Relaxed structures: I41/amd Mo2N(001) on P-4m2 InGaAs2(001) [zincblende (100)]

2 cells of Mo2N(001) on 2 of InGaAs2(001), with [1-10] along [110]; the film is strained by −3.0% and −3.0% in the plane and +5.7% along its normal. The learned potential PET-MAD placed the film on the substrate, for up to three pairs of terminations. DFT then relaxed up to 6 Å on each side of the interface, with the rest of the substrate held and the rest of the film rigid, and the same atoms of each slab alone.

The interface (16 As, 8 Ga, 8 In, 24 Mo and 12 N atoms), relaxed in r2SCAN+rVV10:
68
Lattice="4.1287 4.1287 0 -4.1287 4.1287 0 0 0 48" pbc="T T F"
As -2.066 3.893 7.022
As 2.061 4.356 7.021
Ga -2.064 6.188 6.989
In -0.003 4.122 8.712
In -0.003 8.253 8.709
As -0.003 2.058 10.33
As 0.005 6.189 10.33
Ga -2.064 2.064 11.683
Ga 2.064 2.064 11.683
As -2.064 4.129 13.046
As 2.064 4.129 13.046
In 0 0 14.648
In 0 4.129 14.648
As 0 2.064 16.25
As 0 6.193 16.25
Ga -2.064 2.064 17.613
Ga 2.064 2.064 17.613
As -2.064 4.129 18.975
As 2.064 4.129 18.975
In 0 0 20.577
In 0 4.129 20.577
As 0 2.064 22.179
As 0 6.193 22.179
Ga -2.064 2.064 23.541
Ga 2.064 2.064 23.541
As 2.071 4.099 24.896
As -2.059 4.159 24.896
In 0.001 4.279 26.536
In 0.001 8.116 26.54
As -0.66 2.07 27.934
Ga 1.01 6.193 28.224
As 2.067 2.074 28.749
N -0.153 4.139 30.413
N 3.976 4.142 30.411
Mo -0.097 2.076 30.501
Mo 1.915 4.102 30.566
Mo -2.213 4.181 30.568
Mo -0.162 6.206 30.599
Mo 1.935 6.205 32.343
Mo 1.911 2.075 32.354
Mo -0.143 4.138 32.502
Mo 3.986 4.144 32.501
N -0.145 2.077 32.712
N -0.134 6.206 32.723
N 1.921 2.078 34.493
N 1.923 6.206 34.49
Mo -2.208 4.136 34.681
Mo 1.921 4.148 34.681
Mo -0.141 2.078 34.82
Mo -0.143 6.207 34.832
Mo 1.922 2.08 36.635
Mo -0.138 4.142 36.564
Mo 3.99 4.142 36.564
Mo 1.922 6.208 36.635
N -2.203 4.143 36.831
N 1.926 4.143 36.831
N -0.14 4.139 38.696
N 3.989 4.139 38.696
Mo -0.137 2.075 38.838
Mo -0.137 6.204 38.838
Mo -2.202 4.136 38.969
Mo 1.926 4.136 38.969
Mo 1.93 2.082 40.722
Mo -0.143 4.141 40.728
Mo 3.986 4.141 40.728
Mo 1.93 6.211 40.722
N -0.133 2.073 41.078
N -0.133 6.202 41.078

The strained slab of I41/amd Mo2N(001) alone (24 Mo and 12 N atoms), relaxed in r2SCAN+rVV10:
36
Lattice="4.1287 4.1287 0 -4.1287 4.1287 0 0 0 24" pbc="T T F"
N -0.131 4.157 6.58
N 3.997 4.157 6.58
Mo -0.141 2.092 6.926
Mo -0.14 6.221 6.926
Mo -2.196 4.156 6.976
Mo 1.932 4.155 6.976
Mo 1.931 2.091 8.65
Mo 1.931 6.219 8.65
Mo -0.13 4.156 8.805
Mo 3.999 4.156 8.805
N -0.134 2.091 8.98
N -0.134 6.22 8.98
N 1.932 2.092 10.822
N 1.932 6.22 10.822
Mo -2.198 4.156 11.012
Mo 1.931 4.156 11.012
Mo -0.133 2.091 11.152
Mo -0.133 6.22 11.152
Mo -0.131 4.155 12.89
Mo 3.998 4.155 12.89
Mo 1.929 2.093 12.961
Mo 1.929 6.222 12.961
N -2.196 4.156 13.157
N 1.933 4.156 13.157
N -0.133 4.152 15.022
N 3.996 4.152 15.022
Mo -0.13 2.089 15.164
Mo -0.13 6.217 15.164
Mo -2.195 4.15 15.294
Mo 1.934 4.15 15.294
Mo 1.938 2.095 17.047
Mo 1.938 6.224 17.047
Mo -0.135 4.154 17.053
Mo 3.994 4.154 17.053
N -0.126 2.086 17.403
N -0.126 6.215 17.403

The interface (16 As, 8 Ga, 8 In, 24 Mo and 12 N atoms), relaxed in r2SCAN+rVV10:
68
Lattice="4.1287 4.1287 0 -4.1287 4.1287 0 0 0 48" pbc="T T F"
In 0 0.005 7.032
As 0.001 2.473 7.281
As 0.002 5.793 7.283
Ga -2.065 2.064 8.732
Ga 2.063 2.063 8.732
As -2.076 4.127 10.13
As 2.077 4.128 10.128
In 0 0 11.727
In 0 4.129 11.727
As 0 2.064 13.328
As 0 6.193 13.328
Ga -2.064 2.064 14.691
Ga 2.064 2.064 14.691
As -2.064 4.129 16.054
As 2.064 4.129 16.054
In 0 0 17.656
In 0 4.129 17.656
As 0 2.064 19.258
As 0 6.193 19.258
Ga -2.064 2.064 20.62
Ga 2.064 2.064 20.62
As -2.064 4.129 21.983
As 2.064 4.129 21.983
In 0 0 23.585
In 0 4.129 23.585
As 0.001 2.091 25.185
As 0.001 6.166 25.184
Ga -2.063 2.065 26.587
Ga 2.065 2.064 26.587
As -2.649 4.129 27.917
As 2.65 4.129 27.916
In 0.001 4.125 28.505
N -2.062 2.064 30.415
N -2.062 6.193 30.415
Mo -2.099 4.129 30.551
Mo 2.103 4.129 30.551
Mo 0.002 2.073 30.652
Mo 0.002 6.182 30.652
Mo 0.002 4.128 32.331
Mo -4.127 4.128 32.375
Mo -2.062 2.063 32.522
Mo -2.062 6.192 32.522
N -2.058 4.127 32.728
N 2.062 4.128 32.728
N -4.127 4.128 34.52
N 0.002 4.128 34.503
Mo 0.003 2.066 34.708
Mo 0.003 6.189 34.708
Mo -2.061 4.127 34.845
Mo 2.065 4.127 34.845
Mo -2.061 2.062 36.587
Mo -2.061 6.191 36.587
Mo -0.001 0 36.658
Mo -0.001 4.128 36.658
N 0.003 2.063 36.854
N 0.003 6.192 36.854
N -2.062 6.188 38.718
N 2.066 6.188 38.718
Mo -2.06 4.124 38.86
Mo 2.069 4.124 38.86
Mo 0.004 2.057 38.991
Mo 0.004 6.185 38.991
Mo -4.121 4.131 40.744
Mo 0.008 4.131 40.744
Mo -2.065 6.19 40.75
Mo 2.064 6.19 40.75
N -2.055 4.122 41.1
N 2.073 4.122 41.1
